Relaxed structures from a DFT study of hexafluorobutadiene adsorbed on bare C54-TiSi2(001)

They can include metastable forms and reference structures, such as a clean host or a free molecule. Learned potentials proposed many of the starting structures, and made any amorphous part.

A slab (C4F6Si64Ti32), relaxed in r2SCAN+rVV10 with the first 48 atoms held:
106
Lattice="12.5473 0 0 -1.763 12.492 0 0 0 27" pbc="T T F"
Si 4.962 0.254 5
Ti 2.242 0.781 5
Si 12.07 1.307 5
Si 9.447 1.816 5
Ti 6.727 2.342 5
Si 4.008 2.869 5
Si 1.384 3.377 5
Ti 11.212 3.904 5
Si 8.493 4.43 5
Si 5.869 4.939 5
Ti 3.15 5.465 5
Si 0.43 5.992 5
Si 10.354 6.5 5
Ti 7.635 7.027 5
Si 4.915 7.553 5
Si 2.292 8.062 5
Ti -0.428 8.588 5
Si 9.4 9.115 5
Si 6.776 9.623 5
Ti 4.057 10.15 5
Si 1.337 10.676 5
Si -1.286 11.184 5
Ti 8.542 11.711 5
Si 5.822 12.238 5
Ti 0 0 7.127
Si 9.828 0.527 7.127
Si 7.204 1.035 7.127
Ti 4.485 1.562 7.127
Si 1.765 2.088 7.127
Si 11.689 2.596 7.127
Ti 8.97 3.123 7.127
Si 6.25 3.65 7.127
Si 3.627 4.158 7.127
Ti 0.907 4.684 7.127
Si 10.735 5.211 7.127
Si 8.112 5.719 7.127
Ti 5.392 6.246 7.127
Si 2.673 6.773 7.127
Si 0.049 7.281 7.127
Ti 9.877 7.808 7.127
Si 7.157 8.334 7.127
Si 4.534 8.842 7.127
Ti 1.815 9.369 7.127
Si -0.905 9.896 7.127
Si 9.019 10.404 7.127
Ti 6.299 10.931 7.127
Si 3.58 11.457 7.127
Si 0.956 11.965 7.127
Ti 6.277 -0.001 9.244
Ti 2.688 3.112 9.242
Ti -0.869 6.253 9.243
Ti 8.088 9.37 9.24
Si 3.537 0.568 9.286
Si 0.9 1.062 9.256
Ti 10.741 1.569 9.344
Si 8.036 2.097 9.272
Si 5.421 2.563 9.3
Si -0.043 3.698 9.285
Si 9.896 4.194 9.273
Si 4.473 5.171 9.269
Si 1.857 5.666 9.283
Si 8.942 6.801 9.297
Si 6.324 7.282 9.271
Ti 3.62 7.801 9.343
Si 0.917 8.306 9.256
Si 10.828 8.799 9.283
Si 5.357 9.939 9.302
Si 2.728 10.438 9.258
Ti 0.026 10.929 9.333
Si 9.874 11.423 9.256
Si 7.243 11.923 9.29
Ti 7.181 4.688 9.425
Si 11.27 0.047 11.374
Ti 8.582 0.762 11.38
Si 5.893 1.226 11.427
Si 3.058 1.865 11.439
Ti 0.336 2.37 11.385
Si 10.143 3.034 11.392
Si 2.192 4.321 11.425
Si -0.382 5.037 11.425
Si 4.202 6.321 11.377
Ti 1.472 6.993 11.381
Si 11.294 7.506 11.432
Si 8.503 8.14 11.406
Ti 5.797 8.598 11.409
Si 3.095 9.32 11.373
Si 0.555 9.424 11.378
Ti 10.4 10.102 11.392
Si 7.635 10.588 11.438
Ti 2.207 11.763 11.396
Si -0.498 12.434 11.377
Si 7.619 3.235 11.545
Ti 4.854 3.817 11.457
Ti 9.501 5.549 11.471
Si 6.739 6.15 11.539
Si 4.966 11.297 11.456
C 7.092 3.975 13.321
C 7.218 5.49 13.375
F 8.781 5.586 13.447
F 5.618 3.793 13.467
F 5.845 8.196 13.782
F 7.58 3.332 14.397
C 6.762 6.143 14.589
C 6.154 7.327 14.737
F 6.968 5.5 15.761
F 5.767 7.787 15.891

A slab (C4F6Si64Ti32), relaxed in r2SCAN+rVV10 with the first 48 atoms held:
106
Lattice="12.5473 0 0 -1.763 12.492 0 0 0 27" pbc="T T F"
Si 4.962 0.254 5
Ti 2.242 0.781 5
Si 12.07 1.307 5
Si 9.447 1.816 5
Ti 6.727 2.342 5
Si 4.008 2.869 5
Si 1.384 3.377 5
Ti 11.212 3.904 5
Si 8.493 4.43 5
Si 5.869 4.939 5
Ti 3.15 5.465 5
Si 0.43 5.992 5
Si 10.354 6.5 5
Ti 7.635 7.027 5
Si 4.915 7.553 5
Si 2.292 8.062 5
Ti -0.428 8.588 5
Si 9.4 9.115 5
Si 6.776 9.623 5
Ti 4.057 10.15 5
Si 1.337 10.676 5
Si -1.286 11.184 5
Ti 8.542 11.711 5
Si 5.822 12.238 5
Ti 0 0 7.127
Si 9.828 0.527 7.127
Si 7.204 1.035 7.127
Ti 4.485 1.562 7.127
Si 1.765 2.088 7.127
Si 11.689 2.596 7.127
Ti 8.97 3.123 7.127
Si 6.25 3.65 7.127
Si 3.627 4.158 7.127
Ti 0.907 4.684 7.127
Si 10.735 5.211 7.127
Si 8.112 5.719 7.127
Ti 5.392 6.246 7.127
Si 2.673 6.773 7.127
Si 0.049 7.281 7.127
Ti 9.877 7.808 7.127
Si 7.157 8.334 7.127
Si 4.534 8.842 7.127
Ti 1.815 9.369 7.127
Si -0.905 9.896 7.127
Si 9.019 10.404 7.127
Ti 6.299 10.931 7.127
Si 3.58 11.457 7.127
Si 0.956 11.965 7.127
Ti 10.732 1.568 9.24
Si 5.391 2.636 9.233
Si 0.007 3.596 9.231
Ti 7.185 4.692 9.243
Si 8.966 6.74 9.242
Si 10.796 8.86 9.239
Si 7.181 12.018 9.244
Ti 6.261 0.009 9.326
Si 3.546 0.542 9.304
Si 0.929 1.027 9.259
Si 8.018 2.135 9.283
Ti 2.693 3.131 9.256
Si 9.911 4.122 9.286
Si 4.455 5.219 9.259
Si 1.845 5.713 9.315
Si 6.331 7.242 9.318
Ti 3.629 7.799 9.324
Si 0.929 8.335 9.339
Ti 8.098 9.378 9.347
Si 5.388 9.881 9.267
Si 2.687 10.446 9.287
Ti -0.001 10.937 9.308
Si 9.843 11.521 9.269
Ti -0.878 6.246 9.354
Si 5.793 1.528 11.314
Si -0.414 4.665 11.317
Si 8.563 7.824 11.344
Si 3.295 9.265 11.328
Ti 10.194 10.177 11.339
Si -0.535 12.311 11.347
Si 11.192 0.349 11.436
Ti 8.465 0.84 11.402
Si 3.202 1.842 11.379
Ti 0.5 2.321 11.408
Si 10.302 2.781 11.445
Si 7.647 3.464 11.417
Ti 4.916 3.932 11.388
Si 2.241 4.439 11.404
Ti 9.468 5.428 11.383
Si 6.699 5.887 11.445
Si 11.067 7.755 11.356
Si 7.617 10.944 11.357
Si 5.095 11.074 11.365
Si 4.057 6.423 11.512
Si 0.263 9.599 11.491
Ti 1.286 7.003 11.626
Ti 5.956 8.593 11.571
Ti 2.283 11.775 11.615
C 2.706 8.447 12.912
C 3.34 7.222 13.074
C 0.853 9.965 13.244
F 0.578 6.63 13.275
F 6.096 8.584 13.363
F 2.68 12.102 13.35
C 1.859 9.202 13.78
F 0.129 10.721 14.105
F 3.301 6.58 14.247
F 2.041 9.161 15.093

The free adsorbate (C4F6), relaxed in r2SCAN+rVV10:
10
C4F6
F 1.137 -2.488 -1.211
C 0.326 -1.749 -0.492
F -0.62 -2.457 0.076
C 0.471 -0.428 -0.354
F 1.461 0.165 -1.041
C -0.321 0.426 0.495
F -0.955 -0.169 1.519
C -0.452 1.75 0.373
F -1.111 2.488 1.234
F 0.064 2.461 -0.599

A slab (C4F6Si64Ti32), relaxed in rev-vdW-DF2 with the first 48 atoms held:
106
Lattice="12.6175 0 0 -1.7729 12.5619 0 0 0 27.1512" pbc="T T F"
Si 4.99 0.255 5.028
Ti 2.255 0.785 5.028
Si 12.138 1.314 5.028
Si 9.5 1.826 5.028
Ti 6.765 2.355 5.028
Si 4.03 2.885 5.028
Si 1.392 3.396 5.028
Ti 11.275 3.926 5.028
Si 8.541 4.455 5.028
Si 5.902 4.967 5.028
Ti 3.168 5.496 5.028
Si 0.432 6.026 5.028
Si 10.412 6.536 5.028
Ti 7.678 7.066 5.028
Si 4.942 7.595 5.028
Si 2.305 8.107 5.028
Ti -0.43 8.636 5.028
Si 9.453 9.166 5.028
Si 6.814 9.677 5.028
Ti 4.08 10.207 5.028
Si 1.344 10.736 5.028
Si -1.293 11.247 5.028
Ti 8.59 11.777 5.028
Si 5.855 12.306 5.028
Ti 0 0 7.167
Si 9.883 0.53 7.167
Si 7.244 1.041 7.167
Ti 4.51 1.571 7.167
Si 1.775 2.1 7.167
Si 11.755 2.611 7.167
Ti 9.02 3.141 7.167
Si 6.285 3.67 7.167
Si 3.647 4.181 7.167
Ti 0.912 4.71 7.167
Si 10.795 5.24 7.167
Si 8.157 5.751 7.167
Ti 5.422 6.281 7.167
Si 2.688 6.811 7.167
Si 0.049 7.322 7.167
Ti 9.932 7.852 7.167
Si 7.197 8.381 7.167
Si 4.559 8.892 7.167
Ti 1.825 9.421 7.167
Si -0.91 9.951 7.167
Si 9.069 10.462 7.167
Ti 6.334 10.992 7.167
Si 3.6 11.521 7.167
Si 0.961 12.032 7.167
Si 3.605 0.493 9.301
Si 0.94 0.996 9.335
Ti 10.817 1.573 9.299
Si 8.092 2.11 9.3
Si 5.423 2.63 9.347
Si -0.001 3.641 9.288
Si 1.821 5.764 9.302
Si 6.352 7.319 9.306
Ti 3.627 7.846 9.311
Si 0.89 8.425 9.333
Si 10.825 8.937 9.289
Ti 8.135 9.424 9.334
Si 5.406 9.951 9.319
Si 2.765 10.438 9.329
Ti 0.026 10.994 9.294
Si 9.909 11.552 9.331
Si 7.263 12.027 9.306
Ti 4.542 12.554 9.347
Ti 2.702 3.135 9.388
Si 9.949 4.162 9.391
Ti 7.215 4.71 9.435
Si 4.496 5.247 9.355
Ti -0.878 6.282 9.4
Si 9.013 6.792 9.353
Ti 8.537 0.786 11.413
Si 3.217 1.612 11.412
Ti 0.486 2.315 11.436
Si -0.362 4.742 11.398
Si 2.188 4.655 11.421
Ti 1.339 7.105 11.427
Si 11.254 7.841 11.395
Si 8.618 8.03 11.436
Si 7.624 10.833 11.436
Si 5.063 11.145 11.445
Si 11.273 0.301 11.465
Si 5.84 1.409 11.453
Si 10.331 2.785 11.509
Si 4.148 6.541 11.459
Ti 5.9 8.615 11.46
Si 3.139 9.145 11.451
Si 0.498 9.769 11.504
Ti 10.331 10.237 11.456
Ti 2.333 11.747 11.461
Si -0.444 12.229 11.499
Si 7.758 3.323 11.567
Ti 4.839 3.891 11.638
Si 6.779 6.14 11.568
Ti 9.564 5.52 11.708
C 7.802 4.249 13.221
C 7.394 5.566 13.282
F 4.717 3.884 13.446
F 10.32 5.708 13.375
F 6.039 8.232 13.812
F 8.249 3.592 14.32
C 7.461 6.395 14.457
C 6.88 7.596 14.669
F 8.21 5.976 15.507
F 7.02 8.313 15.762

A slab (C4F6Si64Ti32), relaxed in vdW-DF2 with the first 48 atoms held:
106
Lattice="12.8861 0 0 -1.8106 12.8293 0 0 0 27.729" pbc="T T F"
Si 5.096 0.261 5.135
Ti 2.303 0.802 5.135
Si 12.396 1.342 5.135
Si 9.702 1.865 5.135
Ti 6.909 2.405 5.135
Si 4.116 2.946 5.135
Si 1.421 3.468 5.135
Ti 11.515 4.009 5.135
Si 8.722 4.55 5.135
Si 6.028 5.072 5.135
Ti 3.235 5.613 5.135
Si 0.442 6.154 5.135
Si 10.634 6.676 5.135
Ti 7.841 7.217 5.135
Si 5.048 7.757 5.135
Si 2.354 8.28 5.135
Ti -0.44 8.82 5.135
Si 9.654 9.361 5.135
Si 6.959 9.883 5.135
Ti 4.166 10.424 5.135
Si 1.373 10.964 5.135
Si -1.321 11.486 5.135
Ti 8.773 12.027 5.135
Si 5.979 12.568 5.135
Ti 0 0 7.319
Si 10.093 0.541 7.319
Si 7.399 1.063 7.319
Ti 4.606 1.604 7.319
Si 1.813 2.144 7.319
Si 12.005 2.666 7.319
Ti 9.212 3.207 7.319
Si 6.419 3.749 7.319
Si 3.725 4.27 7.319
Ti 0.931 4.811 7.319
Si 11.025 5.352 7.319
Si 8.331 5.873 7.319
Ti 5.538 6.415 7.319
Si 2.745 6.956 7.319
Si 0.05 7.478 7.319
Ti 10.144 8.019 7.319
Si 7.35 8.559 7.319
Si 4.656 9.081 7.319
Ti 1.864 9.622 7.319
Si -0.929 10.163 7.319
Si 9.262 10.685 7.319
Ti 6.469 11.226 7.319
Si 3.677 11.766 7.319
Si 0.982 12.288 7.319
Si 3.689 0.604 9.525
Si 0.945 1.028 9.473
Ti 11.03 1.601 9.532
Si 8.193 2.151 9.469
Si -0.078 3.738 9.461
Si 4.545 5.326 9.548
Si 1.946 5.843 9.456
Ti -0.856 6.395 9.526
Si 9.23 6.908 9.526
Si 6.513 7.448 9.463
Si 0.963 8.526 9.485
Si 11.086 9.048 9.454
Ti 8.324 9.63 9.514
Si 5.532 10.217 9.526
Si 2.831 10.69 9.496
Si 10.143 11.778 9.483
Si 7.405 12.287 9.492
Si 5.517 2.751 9.592
Ti 2.71 3.213 9.577
Si 10.207 4.312 9.59
Ti 3.739 8.007 9.574
Ti 0.041 11.195 9.564
Ti 4.642 12.814 9.563
Ti 7.388 4.808 9.673
Si 0.484 4.927 11.515
Ti 8.734 0.857 11.579
Ti 0.339 2.321 11.607
Ti 1.628 7.212 11.581
Si 11.521 7.925 11.586
Si 8.827 8.166 11.6
Ti 6.091 8.79 11.596
Ti 10.653 10.389 11.566
Ti 2.293 12.029 11.629
Si -0.563 12.688 11.632
Si 11.57 0.05 11.68
Si 10.656 3.087 11.692
Si 4.444 6.56 11.697
Si 0.63 9.62 11.698
Si 3.233 9.552 11.669
Si 7.86 11.133 11.656
Si 3.114 1.636 11.76
Ti 4.861 3.985 11.857
Ti 9.838 5.69 11.95
Si 6.968 6.296 11.873
Si 5.248 11.278 11.854
Si 8.255 3.47 11.965
Si 6.23 0.608 12.195
Si 2.361 3.75 12.488
F 5.483 3.551 13.534
F 10.779 5.837 13.546
C 8.16 4.488 13.567
C 7.686 5.785 13.586
F 6.172 8.4 14.083
F 8.663 3.901 14.713
C 7.738 6.665 14.737
C 7.095 7.833 14.942
F 8.583 6.335 15.777
F 7.244 8.616 16.011

A slab (C4F6Si64Ti32), relaxed in optB88-vdW with the first 48 atoms held:
106
Lattice="12.6778 0 0 -1.7814 12.6219 0 0 0 27.2808" pbc="T T F"
Si 5.014 0.257 5.052
Ti 2.265 0.789 5.052
Si 12.195 1.321 5.052
Si 9.545 1.835 5.052
Ti 6.797 2.366 5.052
Si 4.05 2.899 5.052
Si 1.398 3.412 5.052
Ti 11.329 3.945 5.052
Si 8.581 4.476 5.052
Si 5.93 4.99 5.052
Ti 3.183 5.522 5.052
Si 0.434 6.054 5.052
Si 10.462 6.568 5.052
Ti 7.714 7.1 5.052
Si 4.966 7.632 5.052
Si 2.316 8.146 5.052
Ti -0.433 8.677 5.052
Si 9.498 9.21 5.052
Si 6.847 9.723 5.052
Ti 4.099 10.256 5.052
Si 1.351 10.787 5.052
Si -1.299 11.3 5.052
Ti 8.631 11.833 5.052
Si 5.883 12.365 5.052
Ti 0 0 7.201
Si 9.93 0.532 7.201
Si 7.279 1.046 7.201
Ti 4.532 1.578 7.201
Si 1.783 2.11 7.201
Si 11.811 2.623 7.201
Ti 9.063 3.156 7.201
Si 6.315 3.688 7.201
Si 3.665 4.201 7.201
Ti 0.916 4.733 7.201
Si 10.847 5.265 7.201
Si 8.196 5.779 7.201
Ti 5.448 6.311 7.201
Si 2.701 6.843 7.201
Si 0.049 7.357 7.201
Ti 9.98 7.889 7.201
Si 7.231 8.421 7.201
Si 4.581 8.934 7.201
Ti 1.834 9.466 7.201
Si -0.914 9.999 7.201
Si 9.113 10.512 7.201
Ti 6.364 11.045 7.201
Si 3.617 11.576 7.201
Si 0.966 12.089 7.201
Si 3.622 0.499 9.341
Ti 10.865 1.583 9.333
Si 8.13 2.124 9.332
Si -0.001 3.658 9.329
Si 1.828 5.792 9.343
Si 6.384 7.344 9.336
Si 10.873 8.98 9.329
Ti 0.023 11.048 9.325
Si 7.292 12.086 9.342
Si 0.942 0.993 9.379
Si 5.442 2.652 9.385
Ti 2.709 3.151 9.435
Si 9.999 4.178 9.435
Si 4.52 5.267 9.391
Ti -0.876 6.312 9.447
Si 9.069 6.813 9.389
Ti 3.648 7.882 9.357
Si 0.897 8.475 9.375
Ti 8.172 9.469 9.389
Si 5.436 9.997 9.354
Si 2.776 10.484 9.368
Si 9.955 11.619 9.377
Ti 4.563 12.612 9.404
Ti 7.253 4.73 9.48
Ti 8.557 0.797 11.437
Si -0.351 4.749 11.448
Si 11.314 7.897 11.445
Si 11.314 0.332 11.524
Si 5.854 1.454 11.49
Si 3.23 1.608 11.461
Ti 0.489 2.318 11.473
Si 2.192 4.698 11.475
Si 4.202 6.549 11.492
Ti 1.337 7.146 11.458
Si 8.679 8.031 11.47
Ti 5.946 8.642 11.477
Si 3.128 9.204 11.492
Ti 10.369 10.291 11.491
Si 7.655 10.928 11.487
Si 5.105 11.152 11.494
Ti 2.35 11.805 11.492
Si 10.372 2.786 11.56
Si 7.806 3.342 11.629
Si 6.826 6.165 11.626
Si 0.474 9.864 11.578
Si -0.428 12.251 11.567
Ti 4.842 3.908 11.687
Ti 9.632 5.547 11.761
C 7.839 4.272 13.28
C 7.425 5.585 13.343
F 10.363 5.731 13.44
F 4.742 3.907 13.5
F 6.095 8.27 13.847
F 8.287 3.613 14.383
C 7.481 6.412 14.518
C 6.91 7.618 14.721
F 8.208 5.985 15.582
F 7.038 8.333 15.819

The free adsorbate (C4F6), relaxed in optB88-vdW:
10
C4F6
F 2.842 0.257 0.336
C 1.543 0.092 0.502
F 1.144 0.471 1.707
C 0.721 -0.378 -0.442
F 1.269 -0.779 -1.622
C -0.711 -0.497 -0.324
F -1.241 -1.726 -0.571
C -1.55 0.491 0.008
F -2.848 0.331 0.179
F -1.169 1.74 0.228

A slab (C4F6Si64Ti32), relaxed in rev-vdW-DF2 with the first 48 atoms held:
106
Lattice="12.6175 0 0 -1.7729 12.5619 0 0 0 27.1512" pbc="T T F"
Si 4.99 0.255 5.028
Ti 2.255 0.785 5.028
Si 12.138 1.314 5.028
Si 9.5 1.826 5.028
Ti 6.765 2.355 5.028
Si 4.03 2.885 5.028
Si 1.392 3.396 5.028
Ti 11.275 3.926 5.028
Si 8.541 4.455 5.028
Si 5.902 4.967 5.028
Ti 3.168 5.496 5.028
Si 0.432 6.026 5.028
Si 10.412 6.536 5.028
Ti 7.678 7.066 5.028
Si 4.942 7.595 5.028
Si 2.305 8.107 5.028
Ti -0.43 8.636 5.028
Si 9.453 9.166 5.028
Si 6.814 9.677 5.028
Ti 4.08 10.207 5.028
Si 1.344 10.736 5.028
Si -1.293 11.247 5.028
Ti 8.59 11.777 5.028
Si 5.855 12.306 5.028
Ti 0 0 7.167
Si 9.883 0.53 7.167
Si 7.244 1.041 7.167
Ti 4.51 1.571 7.167
Si 1.775 2.1 7.167
Si 11.755 2.611 7.167
Ti 9.02 3.141 7.167
Si 6.285 3.67 7.167
Si 3.647 4.181 7.167
Ti 0.912 4.71 7.167
Si 10.795 5.24 7.167
Si 8.157 5.751 7.167
Ti 5.422 6.281 7.167
Si 2.688 6.811 7.167
Si 0.049 7.322 7.167
Ti 9.932 7.852 7.167
Si 7.197 8.381 7.167
Si 4.559 8.892 7.167
Ti 1.825 9.421 7.167
Si -0.91 9.951 7.167
Si 9.069 10.462 7.167
Ti 6.334 10.992 7.167
Si 3.6 11.521 7.167
Si 0.961 12.032 7.167
Si 0.924 1.034 9.306
Ti 10.795 1.574 9.315
Si 8.073 2.146 9.329
Si 5.416 2.645 9.287
Ti 2.705 3.149 9.3
Si 0.013 3.628 9.283
Si 9.956 4.161 9.325
Ti 7.221 4.722 9.298
Si 4.485 5.246 9.305
Si 9.012 6.79 9.293
Si 10.852 8.901 9.286
Si 5.426 9.936 9.319
Si 2.695 10.507 9.337
Si 9.907 11.568 9.305
Si 7.219 12.071 9.298
Ti 6.298 0.008 9.373
Si 3.575 0.557 9.366
Si 1.853 5.735 9.371
Ti -0.883 6.282 9.397
Si 6.354 7.289 9.37
Ti 3.647 7.84 9.377
Si 0.946 8.371 9.379
Ti 8.143 9.43 9.389
Ti -0.001 10.995 9.363
Ti 8.524 0.836 11.444
Si 5.826 1.518 11.385
Ti 0.491 2.342 11.449
Ti 4.956 3.956 11.44
Si -0.418 4.716 11.384
Ti 9.505 5.476 11.433
Si 11.145 7.78 11.416
Si 8.61 7.898 11.406
Si 3.295 9.303 11.395
Ti 10.271 10.221 11.386
Si 7.659 10.979 11.424
Si 5.109 11.142 11.431
Si -0.48 12.403 11.413
Si 11.316 0.257 11.465
Si 3.21 1.893 11.463
Si 10.296 2.876 11.482
Si 7.691 3.474 11.48
Si 2.275 4.44 11.478
Si 6.728 5.938 11.509
Si 4.077 6.467 11.579
Ti 5.979 8.649 11.627
Si 0.276 9.642 11.552
Ti 1.311 7.05 11.664
Ti 2.302 11.842 11.666
C 2.696 8.476 12.987
C 3.336 7.249 13.146
F 0.537 6.645 13.298
C 0.835 9.997 13.325
F 6.133 8.641 13.429
F 2.695 12.168 13.414
C 1.849 9.236 13.862
F 0.09 10.752 14.184
F 3.301 6.592 14.326
F 2.041 9.196 15.185

A slab (C4F6Si64Ti32), relaxed in vdW-DF2 with the first 48 atoms held:
106
Lattice="12.8861 0 0 -1.8106 12.8293 0 0 0 27.729" pbc="T T F"
Si 5.096 0.261 5.135
Ti 2.303 0.802 5.135
Si 12.396 1.342 5.135
Si 9.702 1.865 5.135
Ti 6.909 2.405 5.135
Si 4.116 2.946 5.135
Si 1.421 3.468 5.135
Ti 11.515 4.009 5.135
Si 8.722 4.55 5.135
Si 6.028 5.072 5.135
Ti 3.235 5.613 5.135
Si 0.442 6.154 5.135
Si 10.634 6.676 5.135
Ti 7.841 7.217 5.135
Si 5.048 7.757 5.135
Si 2.354 8.28 5.135
Ti -0.44 8.82 5.135
Si 9.654 9.361 5.135
Si 6.959 9.883 5.135
Ti 4.166 10.424 5.135
Si 1.373 10.964 5.135
Si -1.321 11.486 5.135
Ti 8.773 12.027 5.135
Si 5.979 12.568 5.135
Ti 0 0 7.319
Si 10.093 0.541 7.319
Si 7.399 1.063 7.319
Ti 4.606 1.604 7.319
Si 1.813 2.144 7.319
Si 12.005 2.666 7.319
Ti 9.212 3.207 7.319
Si 6.419 3.749 7.319
Si 3.725 4.27 7.319
Ti 0.931 4.811 7.319
Si 11.025 5.352 7.319
Si 8.331 5.873 7.319
Ti 5.538 6.415 7.319
Si 2.745 6.956 7.319
Si 0.05 7.478 7.319
Ti 10.144 8.019 7.319
Si 7.35 8.559 7.319
Si 4.656 9.081 7.319
Ti 1.864 9.622 7.319
Si -0.929 10.163 7.319
Si 9.262 10.685 7.319
Ti 6.469 11.226 7.319
Si 3.677 11.766 7.319
Si 0.982 12.288 7.319
Si 4.536 5.379 9.447
Si 0.969 1.026 9.467
Si 8.4 2.115 9.496
Si 5.446 2.742 9.465
Ti 2.772 3.211 9.476
Si 0.098 3.699 9.473
Si 10.024 4.298 9.498
Ti 11.959 6.427 9.524
Si 9.154 6.989 9.475
Si 6.482 7.451 9.509
Ti 3.702 8.016 9.548
Si 0.972 8.54 9.545
Si 11.086 9.068 9.459
Ti 8.319 9.624 9.522
Si 5.534 10.166 9.491
Ti 0.019 11.209 9.539
Si 10.128 11.841 9.479
Si 7.429 12.27 9.479
Ti 4.635 12.824 9.535
Ti 11.053 1.603 9.606
Ti 7.361 4.82 9.578
Si 2.726 10.706 9.55
Si 3.755 0.645 9.663
Si 1.843 5.763 9.726
Si 6.838 2.27 11.38
Si 11.578 4.132 11.399
Ti 10.503 10.417 11.539
Ti 8.818 0.727 11.636
Ti 0.576 2.362 11.644
Ti 5.018 4.123 11.636
Ti 9.599 5.7 11.62
Si 11.368 7.884 11.62
Si 8.847 8.183 11.622
Si 3.462 9.553 11.609
Si 7.767 11.086 11.616
Si 5.216 11.415 11.62
Si -0.287 12.751 11.595
Si 6.629 6.259 11.678
Si 11.903 0.131 11.769
Si 3.394 2.045 11.779
Si 4.085 6.603 11.825
Ti 1.337 7.249 11.847
Ti 6.1 8.847 11.841
Si 0.162 9.742 11.797
Si 2.312 4.332 11.864
Ti 2.338 12.065 11.878
Si 10.866 2.095 12.543
Si 7.596 4.287 12.542
C 2.733 8.693 13.172
F 0.529 6.575 13.375
C 3.385 7.478 13.375
C 0.849 10.199 13.518
F 2.943 12.449 13.575
F 6.194 8.91 13.679
C 1.894 9.478 14.048
F 0.12 11.004 14.393
F 3.318 6.844 14.593
F 2.159 9.517 15.379

A slab (C4F6Si64Ti32), relaxed in optB88-vdW with the first 48 atoms held:
106
Lattice="12.6778 0 0 -1.7814 12.6219 0 0 0 27.2808" pbc="T T F"
Si 5.014 0.257 5.052
Ti 2.265 0.789 5.052
Si 12.195 1.321 5.052
Si 9.545 1.835 5.052
Ti 6.797 2.366 5.052
Si 4.05 2.899 5.052
Si 1.398 3.412 5.052
Ti 11.329 3.945 5.052
Si 8.581 4.476 5.052
Si 5.93 4.99 5.052
Ti 3.183 5.522 5.052
Si 0.434 6.054 5.052
Si 10.462 6.568 5.052
Ti 7.714 7.1 5.052
Si 4.966 7.632 5.052
Si 2.316 8.146 5.052
Ti -0.433 8.677 5.052
Si 9.498 9.21 5.052
Si 6.847 9.723 5.052
Ti 4.099 10.256 5.052
Si 1.351 10.787 5.052
Si -1.299 11.3 5.052
Ti 8.631 11.833 5.052
Si 5.883 12.365 5.052
Ti 0 0 7.201
Si 9.93 0.532 7.201
Si 7.279 1.046 7.201
Ti 4.532 1.578 7.201
Si 1.783 2.11 7.201
Si 11.811 2.623 7.201
Ti 9.063 3.156 7.201
Si 6.315 3.688 7.201
Si 3.665 4.201 7.201
Ti 0.916 4.733 7.201
Si 10.847 5.265 7.201
Si 8.196 5.779 7.201
Ti 5.448 6.311 7.201
Si 2.701 6.843 7.201
Si 0.049 7.357 7.201
Ti 9.98 7.889 7.201
Si 7.231 8.421 7.201
Si 4.581 8.934 7.201
Ti 1.834 9.466 7.201
Si -0.914 9.999 7.201
Si 9.113 10.512 7.201
Ti 6.364 11.045 7.201
Si 3.617 11.576 7.201
Si 0.966 12.089 7.201
Si 0.932 1.029 9.348
Ti 10.847 1.581 9.333
Si 5.441 2.654 9.325
Si 0.021 3.642 9.32
Ti 7.255 4.744 9.331
Si 4.508 5.275 9.336
Si 9.057 6.818 9.334
Si 10.898 8.945 9.325
Si 9.954 11.639 9.349
Si 7.251 12.133 9.339
Ti 6.329 0.007 9.421
Si 3.597 0.552 9.396
Si 8.114 2.163 9.376
Ti 2.721 3.165 9.35
Si 10.003 4.163 9.376
Si 1.85 5.772 9.409
Ti 11.784 6.312 9.442
Si 6.387 7.315 9.412
Ti 3.67 7.878 9.416
Si 0.957 8.413 9.43
Ti 8.185 9.475 9.438
Si 5.461 9.983 9.355
Si 2.7 10.552 9.387
Ti -0.002 11.048 9.404
Si 5.865 1.55 11.435
Si -0.45 4.703 11.431
Si 3.345 9.359 11.439
Ti 10.3 10.28 11.418
Si 11.35 0.33 11.54
Ti 8.556 0.847 11.486
Si 3.256 1.857 11.488
Ti 0.522 2.353 11.488
Si 7.723 3.52 11.539
Ti 4.962 3.983 11.465
Si 2.257 4.508 11.508
Ti 9.562 5.489 11.468
Si 11.181 7.834 11.466
Si 8.661 7.914 11.459
Si 7.697 11.056 11.478
Si 5.155 11.181 11.475
Si -0.499 12.456 11.462
Si 10.405 2.792 11.575
Si 6.753 5.951 11.558
Si 4.081 6.495 11.636
Si 0.243 9.69 11.605
Ti 1.297 7.082 11.72
Ti 6.021 8.686 11.664
Ti 2.319 11.906 11.707
C 2.702 8.53 13.014
C 3.333 7.301 13.185
F 0.531 6.691 13.357
C 0.832 10.036 13.368
F 6.156 8.664 13.471
F 2.727 12.197 13.461
C 1.855 9.287 13.895
F 0.091 10.791 14.235
F 3.284 6.654 14.373
F 2.065 9.255 15.218
